Relaxed surfaces of ThNi2 (P6/mmm)

Miller indices refer to the conventional cell with roughly a = 4.0 Å, c = 3.7 Å. A slab's termination, or an adsorbate's site, needn't be the most stable one. Unless it was free, the lattice is the bulk crystal's, which may come from another functional.

A (10-11) slab (12 Ni and 6 Th atoms), relaxed in PBEsol:
18
Lattice="4.0516 0 0 2.0258 5.111 0 0 0 29.2269" pbc="T T F"
Ni 4.052 0.708 8.228
Th 2.026 2.569 8.281
Ni 4.052 4.659 8.658
Ni 4.052 2.848 10.2
Th 2.026 5.099 10.821
Ni 2.026 2.164 11.214
Ni 2.026 0.588 12.957
Th 4.052 2.728 13.304
Ni 2.026 4.885 13.791
Ni 2.026 3.222 15.436
Th 2.026 0.268 15.923
Ni 4.052 2.407 16.27
Ni 4.052 0.832 18.013
Th 2.026 3.007 18.406
Ni 2.026 0.148 19.027
Ni 4.052 3.448 20.569
Th 4.052 0.426 20.946
Ni 2.026 2.288 20.998

A (11-22) slab (40 Ni and 20 Th atoms), relaxed in PBEsol with the first 18 atoms held:
60
Lattice="5.4978 0 0 0 14.0351 0 0 0 29.3135" pbc="T T F"
Ni 0.782 2.339 13.287
Th 3.531 3.509 13.287
Ni 0.782 4.678 13.287
Ni 0.782 9.357 13.287
Th 3.531 10.526 13.287
Ni 0.782 11.696 13.287
Th 2.038 0 14.657
Ni 4.787 1.17 14.657
Ni 4.787 5.848 14.657
Th 2.038 7.018 14.657
Ni 4.787 8.187 14.657
Ni 4.787 12.866 14.657
Ni 3.294 2.339 16.026
Th 0.545 3.509 16.026
Ni 3.294 4.678 16.026
Ni 3.294 9.357 16.026
Th 0.545 10.526 16.026
Ni 3.294 11.696 16.026
Th 4.16 3.509 8.05
Ni 1.648 2.337 8.259
Ni 1.648 4.68 8.259
Th 2.612 0.001 9.242
Ni 5.293 1.224 9.186
Ni 5.293 5.793 9.186
Th 2.612 7.016 9.242
Ni 0.096 8.109 9.512
Ni 0.096 12.944 9.512
Ni 3.66 2.302 10.522
Ni 3.66 4.716 10.522
Ni 3.834 9.36 10.453
Th 1.056 10.526 10.527
Ni 3.834 11.693 10.453
Th 0.989 3.509 10.662
Ni 2.245 8.268 11.793
Ni 2.245 12.784 11.793
Th 5.022 7.032 11.928
Th 5.022 14.021 11.928
Ni 2.267 1.09 11.977
Ni 2.267 5.928 11.977
Ni 1.81 1.09 17.337
Ni 1.81 5.928 17.337
Th 4.553 7.032 17.386
Th 4.553 14.021 17.386
Ni 1.832 8.268 17.521
Ni 1.832 12.784 17.521
Th 3.087 3.509 18.652
Ni 0.416 2.302 18.791
Ni 0.416 4.716 18.791
Th 3.02 10.526 18.786
Ni 0.243 9.36 18.86
Ni 0.243 11.693 18.86
Ni 3.981 8.109 19.801
Ni 3.981 12.944 19.801
Th 1.464 0.001 20.071
Ni 4.281 1.224 20.127
Ni 4.281 5.793 20.127
Th 1.464 7.016 20.071
Ni 2.428 2.337 21.055
Ni 2.428 4.68 21.055
Th 5.414 3.509 21.263

A (0001) slab (8 Ni and 4 Th atoms), relaxed in PBEsol with the first 6 atoms held:
12
Lattice="4.0516 0 0 -2.0258 3.5088 0 0 0 28.6271" pbc="T T F"
Ni 2.026 1.17 11.526
Ni 0 2.339 11.526
Th 0 0 13.384
Ni 2.026 1.17 15.243
Ni 0 2.339 15.243
Th 0 0 17.101
Ni 2.026 1.17 7.932
Ni 0 2.339 7.932
Th 0 0 9.584
Ni 2.026 1.17 19.09
Ni 0 2.339 19.09
Th 0 0 20.609

A (10-12) slab (20 Ni and 10 Th atoms), relaxed in PBEsol with the first 14 atoms held:
30
Lattice="4.0516 0 0 0 7.9408 0 0 0 31.4937" pbc="T T F"
Ni 2.026 3.642 12.189
Th 2.026 6.579 12.736
Ni 2.026 1.575 13.284
Ni 0 0.542 13.831
Th 0 3.478 14.378
Ni 0 6.415 14.926
Ni 2.026 5.382 15.473
Th 2.026 0.378 16.021
Ni 2.026 3.314 16.568
Ni 0 2.281 17.115
Th 0 5.218 17.663
Ni 0 0.214 18.21
Ni 2.026 7.121 18.757
Th 2.026 2.117 19.305
Th 0 0.289 8.008
Ni 0 3.165 8.729
Ni 2.026 1.967 8.813
Th 2.026 4.872 9.51
Ni 2.026 7.784 9.821
Ni 0 6.721 10.389
Th 0 1.76 11.124
Ni 0 4.66 11.555
Ni 2.026 5.041 19.803
Ni 0 4.041 20.408
Th 0 6.983 20.962
Ni 0 1.968 21.486
Ni 2.026 0.916 21.926
Th 2.026 3.916 22.477
Ni 2.026 6.734 22.924
Ni 0 5.607 23.295
